Relaxed structures: Zn2HgAsI3

In Zn2HgAsI3, every As atom was replaced by P, Sb or Bi. Each began in the structure of Zn2HgAsI3, and the atoms and the lattice relaxed within its symmetry.

Zn2HgAsI3 (Pm), relaxed in r2SCAN+SOC (our DFT code):
{"group": "Pm", "cell": {"a": 7.154, "b": 4.461, "c": 7.608, "beta": 90.53}, "sites": [["As", "1b", 0.0911, 0.5, 0.8766], ["Hg", "1a", 0.0021, 0, 0.9967], ["I", "1a", 0.0636, 0, 0.4105], ["I", "1a", 0.5602, 0, 0.0396], ["I", "1b", 0.5801, 0.5, 0.5507], ["Zn", "1b", 0.4271, 0.5, 0.8639], ["Zn", "1b", 0.9459, 0.5, 0.5927]]}

Zn2HgPI3 (Pm), relaxed in PBEsol (our DFT code):
{"group": "Pm", "cell": {"a": 6.958, "b": 4.339, "c": 7.416, "beta": 90.6}, "sites": [["Hg", "1a", 0.0008, 0, 0.9908], ["I", "1a", 0.0734, 0, 0.4082], ["I", "1a", 0.5597, 0, 0.046], ["I", "1b", 0.5783, 0.5, 0.5471], ["P", "1b", 0.0881, 0.5, 0.8784], ["Zn", "1b", 0.4192, 0.5, 0.8641], ["Zn", "1b", 0.9506, 0.5, 0.5961]]}

Zn2HgPI3 (Pm), relaxed in r2SCAN+SOC (our DFT code):
{"group": "Pm", "cell": {"a": 7.05, "b": 4.376, "c": 7.559, "beta": 90.61}, "sites": [["Hg", "1a", 0.0051, 0, 0.9808], ["I", "1a", 0.0686, 0, 0.4095], ["I", "1a", 0.5585, 0, 0.0453], ["I", "1b", 0.58, 0.5, 0.5547], ["P", "1b", 0.0884, 0.5, 0.8766], ["Zn", "1b", 0.4176, 0.5, 0.8661], ["Zn", "1b", 0.952, 0.5, 0.5976]]}

Zn2HgPI3 (Pm), relaxed in HSE06 (VASP):
{"group": "Pm", "cell": {"a": 7.11, "b": 4.396, "c": 7.653, "beta": 90.51}, "sites": [["Hg", "1a", 0.0058, 0, 0.9827], ["I", "1a", 0.0635, 0, 0.4097], ["I", "1a", 0.5591, 0, 0.041], ["I", "1b", 0.5819, 0.5, 0.5575], ["P", "1b", 0.0892, 0.5, 0.8761], ["Zn", "1b", 0.4183, 0.5, 0.8651], ["Zn", "1b", 0.9524, 0.5, 0.5985]]}

Zn2HgPI3 (Pm), relaxed in LDA (CP2K):
{"group": "Pm", "cell": {"a": 6.879, "b": 4.294, "c": 7.306, "beta": 90.49}, "sites": [["Hg", "1a", 0.9951, 0, 0.9941], ["I", "1a", 0.0823, 0, 0.4066], ["I", "1a", 0.558, 0, 0.0519], ["I", "1b", 0.5772, 0.5, 0.5423], ["P", "1b", 0.087, 0.5, 0.8778], ["Zn", "1b", 0.4193, 0.5, 0.8644], ["Zn", "1b", 0.9512, 0.5, 0.5934]]}

Zn2HgSbI3 (Pm), relaxed in PBEsol (our DFT code):
{"group": "Pm", "cell": {"a": 7.301, "b": 4.58, "c": 7.691, "beta": 91.43}, "sites": [["Hg", "1a", 0.998, 0, 0.0293], ["I", "1a", 0.0457, 0, 0.4156], ["I", "1a", 0.5745, 0, 0.0211], ["I", "1b", 0.5766, 0.5, 0.5406], ["Sb", "1b", 0.0974, 0.5, 0.8823], ["Zn", "1b", 0.447, 0.5, 0.8546], ["Zn", "1b", 0.9311, 0.5, 0.5871]]}

Zn2HgSbI3 (Pm), relaxed in r2SCAN+SOC (our DFT code):
{"group": "Pm", "cell": {"a": 7.389, "b": 4.63, "c": 7.761, "beta": 91.03}, "sites": [["Hg", "1a", 0.0057, 0, 0.026], ["I", "1a", 0.0453, 0, 0.4169], ["I", "1a", 0.5722, 0, 0.0191], ["I", "1b", 0.5778, 0.5, 0.5419], ["Sb", "1b", 0.0957, 0.5, 0.8823], ["Zn", "1b", 0.4434, 0.5, 0.8549], ["Zn", "1b", 0.93, 0.5, 0.5894]]}

Zn2HgSbI3 (Pm), relaxed in HSE06 (VASP):
{"group": "Pm", "cell": {"a": 7.469, "b": 4.652, "c": 7.845, "beta": 91.19}, "sites": [["Hg", "1a", 0.0073, 0, 0.0254], ["I", "1a", 0.037, 0, 0.4154], ["I", "1a", 0.5744, 0, 0.0149], ["I", "1b", 0.58, 0.5, 0.5465], ["Sb", "1b", 0.0973, 0.5, 0.8823], ["Zn", "1b", 0.4435, 0.5, 0.8551], ["Zn", "1b", 0.9305, 0.5, 0.591]]}

Zn2HgSbI3 (Pm), relaxed in LDA (CP2K):
{"group": "Pm", "cell": {"a": 7.179, "b": 4.528, "c": 7.574, "beta": 90.44}, "sites": [["Hg", "1a", 0.9863, 0, 0.0288], ["I", "1a", 0.0628, 0, 0.4129], ["I", "1a", 0.5657, 0, 0.0332], ["I", "1b", 0.5784, 0.5, 0.537], ["Sb", "1b", 0.0935, 0.5, 0.8803], ["Zn", "1b", 0.4461, 0.5, 0.8569], ["Zn", "1b", 0.9372, 0.5, 0.5814]]}

Zn2HgBiI3 (Pm), relaxed in r2SCAN (our DFT code):
{"group": "Pm", "cell": {"a": 7.513, "b": 4.692, "c": 7.906, "beta": 92.69}, "sites": [["Bi", "1b", 0.1021, 0.5, 0.8835], ["Hg", "1a", 0.0145, 0, 0.0441], ["I", "1a", 0.0309, 0, 0.4255], ["I", "1a", 0.5805, 0, 0.0039], ["I", "1b", 0.5716, 0.5, 0.5371], ["Zn", "1b", 0.4522, 0.5, 0.846], ["Zn", "1b", 0.9184, 0.5, 0.5906]]}

Zn2HgBiI3 (Pm), relaxed in PBEsol (our DFT code):
{"group": "Pm", "cell": {"a": 7.432, "b": 4.621, "c": 7.848, "beta": 92.68}, "sites": [["Bi", "1b", 0.1034, 0.5, 0.8825], ["Hg", "1a", 0.0002, 0, 0.0428], ["I", "1a", 0.0321, 0, 0.4196], ["I", "1a", 0.5818, 0, 0.0105], ["I", "1b", 0.5733, 0.5, 0.5398], ["Zn", "1b", 0.4562, 0.5, 0.8488], ["Zn", "1b", 0.923, 0.5, 0.5866]]}

Zn2HgBiI3 (Pm), relaxed in r2SCAN+SOC (our DFT code):
{"group": "Pm", "cell": {"a": 7.52, "b": 4.657, "c": 7.943, "beta": 92.48}, "sites": [["Bi", "1b", 0.1016, 0.5, 0.8807], ["Hg", "1a", 0.0122, 0, 0.0445], ["I", "1a", 0.0322, 0, 0.4227], ["I", "1a", 0.58, 0, 0.0065], ["I", "1b", 0.5721, 0.5, 0.5396], ["Zn", "1b", 0.4525, 0.5, 0.8478], ["Zn", "1b", 0.9194, 0.5, 0.5889]]}

Zn2HgBiI3 (Pm), relaxed in HSE06 (VASP):
{"group": "Pm", "cell": {"a": 7.581, "b": 4.74, "c": 7.914, "beta": 91.96}, "sites": [["Bi", "1b", 0.1021, 0.5, 0.8852], ["Hg", "1a", 0.0138, 0, 0.0375], ["I", "1a", 0.0259, 0, 0.4222], ["I", "1a", 0.5791, 0, 0.0028], ["I", "1b", 0.5766, 0.5, 0.5411], ["Zn", "1b", 0.4515, 0.5, 0.8493], ["Zn", "1b", 0.9211, 0.5, 0.5926]]}

Zn2HgBiI3 (Pm), relaxed in LDA (CP2K):
{"group": "Pm", "cell": {"a": 7.287, "b": 4.566, "c": 7.71, "beta": 92.08}, "sites": [["Bi", "1b", 0.0998, 0.5, 0.881], ["Hg", "1a", 0.9924, 0, 0.0422], ["I", "1a", 0.049, 0, 0.4199], ["I", "1a", 0.5753, 0, 0.0214], ["I", "1b", 0.5719, 0.5, 0.534], ["Zn", "1b", 0.4556, 0.5, 0.8502], ["Zn", "1b", 0.9261, 0.5, 0.5819]]}

Zn2HgPI3 (Pm), held on the lattice of Zn2HgAsI3, relaxed in r2SCAN (our DFT code):
{"group": "Pm", "cell": {"a": 7.16, "b": 4.474, "c": 7.616, "beta": 90.59}, "sites": [["Hg", "1a", 0.0153, 0, 0.9788], ["I", "1a", 0.061, 0, 0.4173], ["I", "1a", 0.5562, 0, 0.035], ["I", "1b", 0.5824, 0.5, 0.5564], ["P", "1b", 0.09, 0.5, 0.8778], ["Zn", "1b", 0.4161, 0.5, 0.8633], ["Zn", "1b", 0.9492, 0.5, 0.6021]]}

Zn2HgPI3 (Pm), held on the lattice of Zn2HgAsI3, relaxed in PBEsol (our DFT code):
{"group": "Pm", "cell": {"a": 7.063, "b": 4.42, "c": 7.499, "beta": 90.67}, "sites": [["Hg", "1a", 0.009, 0, 0.9871], ["I", "1a", 0.0632, 0, 0.413], ["I", "1a", 0.5607, 0, 0.0359], ["I", "1b", 0.5806, 0.5, 0.5512], ["P", "1b", 0.0896, 0.5, 0.8799], ["Zn", "1b", 0.418, 0.5, 0.8627], ["Zn", "1b", 0.949, 0.5, 0.6007]]}

Zn2HgPI3 (Pm), held on the lattice of Zn2HgAsI3, relaxed in r2SCAN+SOC (our DFT code):
{"group": "Pm", "cell": {"a": 7.154, "b": 4.461, "c": 7.609, "beta": 90.52}, "sites": [["Hg", "1a", 0.0139, 0, 0.9783], ["I", "1a", 0.0617, 0, 0.4158], ["I", "1a", 0.5572, 0, 0.036], ["I", "1b", 0.5823, 0.5, 0.5563], ["P", "1b", 0.0894, 0.5, 0.8783], ["Zn", "1b", 0.4158, 0.5, 0.864], ["Zn", "1b", 0.9497, 0.5, 0.6019]]}

Zn2HgPI3 (Pm), held on the lattice of Zn2HgAsI3, relaxed in HSE06 (VASP):
{"group": "Pm", "cell": {"a": 7.215, "b": 4.478, "c": 7.687, "beta": 90.57}, "sites": [["Hg", "1a", 0.0158, 0, 0.9808], ["I", "1a", 0.0561, 0, 0.4167], ["I", "1a", 0.5581, 0, 0.0314], ["I", "1b", 0.5836, 0.5, 0.5581], ["P", "1b", 0.0906, 0.5, 0.8782], ["Zn", "1b", 0.4168, 0.5, 0.8624], ["Zn", "1b", 0.9492, 0.5, 0.6031]]}

Zn2HgPI3 (Pm), held on the lattice of Zn2HgAsI3, relaxed in LDA (CP2K):
{"group": "Pm", "cell": {"a": 6.977, "b": 4.374, "c": 7.394, "beta": 90.41}, "sites": [["Hg", "1a", 0.0019, 0, 0.9907], ["I", "1a", 0.0727, 0, 0.4098], ["I", "1a", 0.5593, 0, 0.0427], ["I", "1b", 0.5797, 0.5, 0.5469], ["P", "1b", 0.0882, 0.5, 0.8791], ["Zn", "1b", 0.418, 0.5, 0.8638], ["Zn", "1b", 0.9503, 0.5, 0.5975]]}
